Relaxed structures: Ca(111) on TiN(001) (rock salt structure)

The metal film is strained to fit the substrate, and the learned potential PET-MAD placed it. DFT then relaxed the substrate's upper half and the film's two nearest planes, with the rest of the film rigid.

The strained film alone (32 Ca atoms), relaxed in r2SCAN+rVV10:
32
Lattice="2.9876 5.9753 0 -14.9382 5.9753 0 0 0 29.6303" pbc="T T F"
Ca -0.977 3.659 14.56
Ca -4.672 5.145 14.564
Ca 2.375 5.89 14.571
Ca -8.427 6.652 14.563
Ca -1.354 7.395 14.565
Ca -12.178 8.119 14.555
Ca -5.066 8.879 14.568
Ca -8.837 10.387 14.574
Ca 0.62 1.895 17.679
Ca -3.116 3.387 17.688
Ca -6.849 4.886 17.681
Ca 0.234 5.63 17.689
Ca -10.587 6.38 17.681
Ca -3.494 7.126 17.691
Ca -7.23 8.623 17.684
Ca -10.97 10.112 17.696
Ca -1.547 1.66 20.871
Ca -5.281 3.154 20.871
Ca 1.815 3.901 20.871
Ca -9.016 4.647 20.871
Ca -1.92 5.394 20.871
Ca -12.75 6.141 20.871
Ca -5.655 6.888 20.871
Ca -9.389 8.382 20.871
Ca -0.551 3.652 24.074
Ca -4.285 5.145 24.074
Ca 2.81 5.892 24.074
Ca -8.02 6.639 24.074
Ca -0.924 7.386 24.074
Ca -11.754 8.133 24.074
Ca -4.659 8.88 24.074
Ca -8.393 10.374 24.074

The substrate's slab alone (48 N and 48 Ti atoms), relaxed in r2SCAN+rVV10:
96
Lattice="2.9876 5.9753 0 -14.9382 5.9753 0 0 0 29.6303" pbc="T T F"
N 0 0 5.5
N -5.976 2.987 5.5
N -2.988 2.987 5.5
N 0 2.987 5.5
N -11.951 5.975 5.5
N -8.963 5.975 5.5
N -5.976 5.975 5.5
N -2.988 5.975 5.5
N 0 5.975 5.5
N -11.951 8.963 5.5
N -8.963 8.963 5.5
N -5.976 8.963 5.5
Ti -1.494 1.493 5.66
Ti -10.457 4.481 5.66
Ti -7.469 4.481 5.66
Ti -4.482 4.481 5.66
Ti -1.494 4.481 5.66
Ti 1.494 4.481 5.66
Ti -13.445 7.469 5.66
Ti -10.457 7.469 5.66
Ti -7.469 7.469 5.66
Ti -4.482 7.469 5.66
Ti -1.494 7.469 5.66
Ti -10.457 10.456 5.66
Ti 0 0 7.657
N -1.494 1.494 7.657
Ti -5.975 2.988 7.657
Ti -2.988 2.988 7.657
Ti 0 2.988 7.657
N -10.457 4.481 7.657
N -7.469 4.481 7.657
N -4.482 4.481 7.657
N -1.494 4.481 7.657
N 1.494 4.481 7.657
Ti -11.95 5.975 7.657
Ti -8.963 5.975 7.657
Ti -5.975 5.975 7.657
Ti -2.988 5.975 7.657
Ti 0 5.975 7.657
N -13.444 7.469 7.657
N -10.457 7.469 7.657
N -7.469 7.469 7.657
N -4.482 7.469 7.657
N -1.494 7.469 7.657
Ti -11.951 8.963 7.657
Ti -8.963 8.963 7.657
Ti -5.975 8.963 7.657
N -10.457 10.457 7.657
Ti -1.493 1.494 9.746
Ti -10.456 4.481 9.746
Ti -7.469 4.482 9.746
Ti -4.481 4.481 9.746
Ti -1.493 4.481 9.746
Ti 1.494 4.482 9.746
Ti -13.444 7.469 9.746
Ti -10.456 7.469 9.746
Ti -7.469 7.469 9.746
Ti -4.481 7.469 9.746
Ti -1.493 7.469 9.746
Ti -10.456 10.457 9.746
N 0 0 9.786
N -5.975 2.988 9.786
N -2.987 2.988 9.786
N 0 2.988 9.786
N -11.95 5.975 9.786
N -8.963 5.975 9.786
N -5.975 5.975 9.786
N -2.987 5.975 9.786
N 0 5.975 9.786
N -11.95 8.963 9.786
N -8.963 8.963 9.786
N -5.975 8.963 9.786
Ti 0.001 0 11.769
Ti -5.975 2.988 11.769
Ti -2.987 2.988 11.769
Ti 0.001 2.988 11.769
Ti -11.95 5.975 11.769
Ti -8.962 5.975 11.769
Ti -5.975 5.975 11.769
Ti -2.987 5.975 11.769
Ti 0.001 5.975 11.769
Ti -11.95 8.963 11.769
Ti -8.962 8.963 11.769
Ti -5.975 8.963 11.769
N -1.493 1.494 11.926
N -10.456 4.481 11.926
N -7.468 4.481 11.926
N -4.481 4.481 11.926
N -1.493 4.482 11.926
N 1.494 4.481 11.926
N -13.444 7.469 11.926
N -10.456 7.469 11.926
N -7.469 7.469 11.926
N -4.481 7.469 11.926
N -1.493 7.469 11.926
N -10.456 10.457 11.926

The strained film alone (32 Ca atoms), relaxed in r2SCAN+rVV10:
32
Lattice="2.9876 5.9753 0 -14.9382 5.9753 0 0 0 29.6303" pbc="T T F"
Ca -1.258 3.654 14.292
Ca -4.993 5.148 14.292
Ca 2.103 5.895 14.292
Ca -8.727 6.641 14.292
Ca -1.631 7.388 14.292
Ca -12.462 8.135 14.292
Ca -5.366 8.882 14.292
Ca -9.101 10.376 14.292
Ca 0.364 1.925 17.415
Ca -3.371 3.419 17.415
Ca -7.105 4.913 17.415
Ca -0.01 5.659 17.415
Ca -10.84 6.406 17.415
Ca -3.744 7.153 17.415
Ca -7.479 8.647 17.415
Ca -11.213 10.141 17.415
Ca -1.754 1.683 20.604
Ca -5.488 3.177 20.604
Ca 1.607 3.924 20.604
Ca -9.223 4.671 20.604
Ca -2.127 5.418 20.604
Ca -12.957 6.165 20.604
Ca -5.862 6.912 20.604
Ca -9.596 8.406 20.604
Ca -0.758 3.675 23.807
Ca -4.492 5.169 23.807
Ca 2.603 5.916 23.807
Ca -8.227 6.663 23.807
Ca -1.131 7.41 23.807
Ca -11.961 8.157 23.807
Ca -4.866 8.904 23.807
Ca -8.6 10.397 23.807
